Relaxed structures: PdAl3

In PdAl3, one Al atom in 24 (9-fold site) was replaced by Ga, Ge or Sn. All runs used one cell of 32 atoms, in which the atoms and the lattice relaxed.

PdAl3 (Pnma), relaxed in r2SCAN:
{"group": "Pnma", "cell": {"a": 6.586, "b": 7.885, "c": 4.994}, "sites": [["Al", "4c", 0.0226, 0.25, 0.434], ["Al", "8d", 0.1685, 0.5405, 0.1619], ["Pd", "4c", 0.1324, 0.25, 0.9448]]}

PdAl3 (Pnma), relaxed in PBEsol:
{"group": "Pnma", "cell": {"a": 6.626, "b": 7.825, "c": 4.974}, "sites": [["Al", "4c", 0.0134, 0.25, 0.4281], ["Al", "8d", 0.1714, 0.5435, 0.1532], ["Pd", "4c", 0.1296, 0.25, 0.9422]]}

PdAl3 (Pnma), relaxed in HSE06:
{"group": "Pnma", "cell": {"a": 6.589, "b": 7.892, "c": 4.987}, "sites": [["Al", "4c", 0.0203, 0.25, 0.4287], ["Al", "8d", 0.1706, 0.5409, 0.157], ["Pd", "4c", 0.1322, 0.25, 0.9408]]}

Ga substituting for Al (9-fold site) in PdAl3 (Pnma), 1 in 24, relaxed in r2SCAN:
32
Lattice="-6.5956 0 -5.0146 6.58 0 -4.9938 0.0078 -7.8731 5.0042" pbc="T T T"
Al -0.172 -1.97 -7.836
Al -2.209 -0.327 -6.696
Al 1.099 -3.614 -5.818
Al 1.096 -0.31 -5.816
Pd -0.881 -1.963 -5.282
Pd 0.868 -5.905 -4.757
Al -3.458 -1.974 -4.688
Al 3.13 -1.963 -4.677
Al -1.113 -7.554 -4.185
Al -1.113 -4.256 -4.185
Al 2.193 -7.55 -3.328
Al -4.4 -4.26 -3.321
Al 2.193 -4.26 -3.328
Pd -2.419 -5.905 -2.772
Pd 4.158 -5.905 -2.758
Al -0.164 -1.966 -2.832
Ga 0.222 -5.905 -2.182
Pd -4.184 -1.96 -2.242
Pd 2.404 -1.977 -2.232
Al -2.201 -3.609 -1.692
Al 4.393 -3.614 -1.675
Al -2.195 -0.323 -1.685
Al 1.104 -3.627 -0.812
Al 1.107 -0.323 -0.814
Al -3.138 -5.905 -0.333
Al 3.458 -5.905 -0.306
Pd -0.873 -1.973 -0.278
Pd 0.869 -5.905 0.299
Al -1.12 -7.562 0.821
Al -1.12 -4.248 0.821
Al 2.195 -7.55 1.693
Al 0.146 -5.905 2.828

Ga substituting for Al (9-fold site) in PdAl3 (Pnma), 1 in 24, relaxed in PBEsol:
32
Lattice="-6.63 0 -4.9825 6.6275 0 -4.9792 0.0012 -7.8155 4.9808" pbc="T T T"
Al -0.098 -1.955 -7.828
Al -2.187 -0.344 -6.707
Al 1.132 -3.562 -5.748
Al 1.128 -0.335 -5.746
Pd -0.861 -1.95 -5.269
Pd 0.863 -5.862 -4.722
Al -3.408 -1.958 -4.628
Al 3.221 -1.95 -4.626
Al -1.129 -7.473 -4.208
Al -1.129 -4.25 -4.208
Al 2.183 -7.473 -3.267
Al 2.183 -4.251 -3.267
Al -4.445 -4.25 -3.255
Pd -2.454 -5.862 -2.774
Pd 4.166 -5.862 -2.767
Al -0.097 -1.952 -2.848
Pd 2.446 -1.961 -2.208
Pd -4.183 -1.947 -2.21
Ga 0.143 -5.862 -2.144
Al -2.186 -3.564 -1.726
Al 4.444 -3.566 -1.718
Al -2.184 -0.342 -1.72
Al 1.13 -3.573 -0.765
Al 1.134 -0.346 -0.768
Al -3.221 -5.862 -0.359
Al 3.412 -5.862 -0.343
Pd -0.86 -1.958 -0.288
Pd 0.857 -5.862 0.306
Al -1.143 -7.48 0.775
Al -1.143 -4.243 0.775
Al 2.185 -7.474 1.727
Al 0.081 -5.862 2.842

Ga substituting for Al (9-fold site) in PdAl3 (Pnma), 1 in 24, relaxed in HSE06:
32
Lattice="-6.599 0 -5.0015 6.5903 0 -4.9898 0.0044 -7.8814 4.9956" pbc="T T T"
Al -0.148 -1.971 -7.851
Al -2.185 -0.326 -6.71
Al 1.12 -3.612 -5.782
Al 1.115 -0.318 -5.779
Pd -0.876 -1.967 -5.293
Pd 0.873 -5.911 -4.727
Al -3.438 -1.975 -4.648
Al 3.156 -1.965 -4.642
Al -1.124 -7.556 -4.205
Al -1.124 -4.266 -4.205
Al 2.18 -7.556 -3.296
Al -4.421 -4.264 -3.285
Al 2.18 -4.266 -3.296
Al -0.144 -1.97 -2.855
Pd -2.432 -5.911 -2.795
Pd 4.163 -5.911 -2.779
Pd -4.181 -1.962 -2.212
Pd 2.413 -1.978 -2.206
Ga 0.189 -5.911 -2.146
Al -2.18 -3.615 -1.714
Al 4.416 -3.614 -1.703
Al -2.179 -0.327 -1.709
Al 1.12 -3.623 -0.783
Al 1.124 -0.329 -0.786
Al -3.157 -5.911 -0.36
Al 3.439 -5.911 -0.34
Pd -0.872 -1.974 -0.297
Pd 0.869 -5.911 0.32
Al -1.135 -7.565 0.793
Al -1.135 -4.257 0.793
Al 2.178 -7.558 1.716
Al 0.128 -5.911 2.851

Ge substituting for Al (9-fold site) in PdAl3 (Pnma), 1 in 24, relaxed in r2SCAN:
32
Lattice="-6.6421 0 -5.0377 6.6093 0 -4.994 0.0164 -7.8252 5.0158" pbc="T T T"
Al -0.173 -1.956 -7.862
Al -2.251 -0.355 -6.72
Al 1.089 -3.577 -5.828
Al 1.091 -0.318 -5.813
Pd -0.89 -1.938 -5.296
Pd 0.853 -5.869 -4.79
Al -3.469 -1.975 -4.704
Al 3.157 -1.938 -4.682
Al -1.15 -7.51 -4.225
Al -1.15 -4.228 -4.225
Al 2.205 -7.481 -3.331
Al -4.413 -4.25 -3.317
Al 2.205 -4.256 -3.331
Pd -2.406 -5.869 -2.754
Al -0.157 -1.956 -2.846
Pd 4.169 -5.869 -2.74
Pd -4.222 -1.933 -2.264
Ge 0.236 -5.869 -2.196
Pd 2.404 -1.979 -2.243
Al -2.234 -3.557 -1.704
Al 4.413 -3.572 -1.683
Al -2.212 -0.341 -1.705
Al 1.107 -3.595 -0.798
Al 1.106 -0.336 -0.812
Al -3.175 -5.869 -0.333
Al 3.478 -5.869 -0.29
Pd -0.874 -1.975 -0.28
Pd 0.892 -5.869 0.32
Al -1.126 -7.499 0.82
Al -1.126 -4.239 0.82
Al 2.229 -7.487 1.72
Al 0.13 -5.869 2.837

Ge substituting for Al (9-fold site) in PdAl3 (Pnma), 1 in 24, relaxed in PBEsol:
32
Lattice="-6.6354 0 -5.0248 6.6085 0 -4.9888 0.0135 -7.7953 5.0068" pbc="T T T"
Al -0.117 -1.945 -7.88
Al -2.211 -0.358 -6.744
Al 1.113 -3.549 -5.783
Al 1.115 -0.329 -5.768
Pd -0.871 -1.934 -5.304
Pd 0.846 -5.846 -4.77
Al -3.416 -1.963 -4.663
Al 3.206 -1.935 -4.645
Al -1.155 -7.461 -4.252
Al -1.155 -4.231 -4.252
Al 2.172 -7.446 -3.289
Al -4.433 -4.243 -3.272
Al 2.172 -4.247 -3.289
Al -0.104 -1.953 -2.873
Pd -2.43 -5.846 -2.772
Pd 4.145 -5.846 -2.754
Ge 0.175 -5.846 -2.157
Pd 2.427 -1.968 -2.22
Pd -4.195 -1.93 -2.238
Al -2.197 -3.54 -1.737
Al 4.432 -3.549 -1.716
Al -2.19 -0.349 -1.734
Al 1.128 -3.569 -0.761
Al 1.127 -0.349 -0.776
Al -3.217 -5.846 -0.362
Al 3.418 -5.846 -0.322
Pd -0.857 -1.963 -0.297
Pd 0.87 -5.846 0.34
Al -1.146 -7.459 0.783
Al -1.146 -4.234 0.783
Al 2.203 -7.45 1.752
Al 0.079 -5.846 2.86

Ge substituting for Al (9-fold site) in PdAl3 (Pnma), 1 in 24, relaxed in HSE06:
32
Lattice="-6.6435 0 -5.0434 6.5949 0 -4.9788 0.0243 -7.8335 5.0111" pbc="T T T"
Al -0.165 -1.957 -7.884
Al -2.237 -0.353 -6.739
Al 1.097 -3.581 -5.799
Al 1.095 -0.318 -5.783
Pd -0.891 -1.941 -5.313
Pd 0.842 -5.875 -4.765
Al -3.456 -1.973 -4.683
Al 3.163 -1.943 -4.651
Al -1.167 -7.514 -4.247
Al -1.167 -4.236 -4.247
Al 2.178 -7.485 -3.299
Al -4.43 -4.256 -3.3
Al 2.178 -4.265 -3.299
Al -0.14 -1.96 -2.873
Pd -2.415 -5.875 -2.774
Pd 4.158 -5.875 -2.747
Pd -4.218 -1.936 -2.252
Ge 0.203 -5.875 -2.162
Pd 2.401 -1.981 -2.22
Al -2.212 -3.564 -1.728
Al 4.418 -3.572 -1.696
Al -2.201 -0.345 -1.728
Al 1.12 -3.599 -0.772
Al 1.121 -0.336 -0.788
Al -3.187 -5.875 -0.358
Al 3.453 -5.875 -0.308
Pd -0.867 -1.975 -0.302
Pd 0.886 -5.875 0.34
Al -1.138 -7.509 0.797
Al -1.138 -4.241 0.797
Al 2.214 -7.494 1.744
Al 0.115 -5.875 2.863

Sn substituting for Al (9-fold site) in PdAl3 (Pnma), 1 in 24, relaxed in r2SCAN:
32
Lattice="-6.6821 0 -5.0752 6.6259 0 -5 0.0281 -7.8517 5.0376" pbc="T T T"
Al -0.189 -1.945 -7.897
Al -2.278 -0.357 -6.761
Al 1.077 -3.578 -5.841
Al 1.123 -0.365 -5.775
Pd -0.909 -1.945 -5.324
Pd 0.863 -5.889 -4.823
Al -3.48 -1.985 -4.733
Al 3.174 -1.94 -4.696
Al -1.207 -7.541 -4.285
Al -1.207 -4.237 -4.285
Al 2.259 -7.542 -3.383
Al 2.259 -4.236 -3.383
Al -4.454 -4.248 -3.325
Al -0.161 -1.981 -2.86
Pd -2.489 -5.889 -2.799
Pd 4.186 -5.889 -2.753
Pd -4.239 -1.943 -2.282
Sn 0.183 -5.889 -2.177
Pd 2.415 -1.982 -2.244
Al -2.25 -3.569 -1.724
Al 4.43 -3.578 -1.695
Al -2.224 -0.348 -1.733
Al 1.105 -0.348 -0.804
Al 1.151 -3.561 -0.738
Al -3.18 -5.889 -0.35
Al 3.471 -5.889 -0.298
Pd -0.88 -1.981 -0.286
Pd 0.905 -5.889 0.382
Al -1.127 -7.538 0.826
Al -1.127 -4.239 0.826
Al 2.228 -7.53 1.75
Al 0.123 -5.889 2.867

Sn substituting for Al (9-fold site) in PdAl3 (Pnma), 1 in 24, relaxed in PBEsol:
32
Lattice="-6.6783 0 -5.0653 6.62 0 -4.9875 0.0291 -7.8228 5.0264" pbc="T T T"
Al -0.141 -1.931 -7.912
Al -2.251 -0.362 -6.782
Al 1.095 -3.553 -5.793
Al 1.143 -0.37 -5.731
Pd -0.893 -1.94 -5.33
Pd 0.846 -5.867 -4.795
Al -3.433 -1.974 -4.692
Al 3.216 -1.937 -4.653
Al -1.215 -7.493 -4.311
Al -1.215 -4.241 -4.311
Al 2.226 -7.504 -3.337
Al -4.475 -4.242 -3.282
Al 2.226 -4.23 -3.337
Al -0.112 -1.98 -2.886
Pd -2.511 -5.867 -2.819
Pd 4.163 -5.867 -2.764
Pd -4.218 -1.939 -2.259
Pd 2.431 -1.973 -2.22
Sn 0.131 -5.867 -2.14
Al -2.222 -3.55 -1.755
Al -2.204 -0.358 -1.762
Al 4.445 -3.554 -1.723
Al 1.125 -0.358 -0.766
Al 1.172 -3.542 -0.705
Al -3.222 -5.867 -0.379
Al 3.417 -5.867 -0.329
Pd -0.864 -1.971 -0.304
Pd 0.886 -5.867 0.403
Al -1.145 -7.5 0.788
Al -1.145 -4.235 0.788
Al 2.203 -7.493 1.783
Al 0.073 -5.867 2.892

Sn substituting for Al (9-fold site) in PdAl3 (Pnma), 1 in 24, relaxed in HSE06:
32
Lattice="-6.6858 0 -5.0811 6.6097 0 -4.9797 0.038 -7.8628 5.0304" pbc="T T T"
Al -0.186 -1.947 -7.917
Al -2.272 -0.357 -6.777
Al 1.083 -3.585 -5.807
Al 1.126 -0.363 -5.745
Pd -0.913 -1.95 -5.339
Pd 0.849 -5.897 -4.793
Al -3.472 -1.985 -4.711
Al 3.176 -1.946 -4.66
Al -1.222 -7.549 -4.302
Al -1.222 -4.245 -4.302
Al 2.23 -7.548 -3.346
Al -4.471 -4.257 -3.307
Al 2.23 -4.246 -3.346
Al -0.148 -1.985 -2.887
Pd -2.496 -5.897 -2.821
Pd 4.177 -5.897 -2.761
Pd -4.239 -1.948 -2.271
Pd 2.408 -1.984 -2.22
Sn 0.154 -5.897 -2.144
Al -2.215 -0.352 -1.755
Al -2.234 -3.574 -1.747
Al 4.433 -3.579 -1.705
Al 1.121 -0.346 -0.777
Al 1.164 -3.568 -0.714
Al -3.192 -5.897 -0.377
Al 3.452 -5.897 -0.315
Pd -0.875 -1.982 -0.309
Pd 0.899 -5.897 0.403
Al -1.139 -7.551 0.798
Al -1.139 -4.243 0.798
Al 2.215 -7.537 1.774
Al 0.111 -5.897 2.893
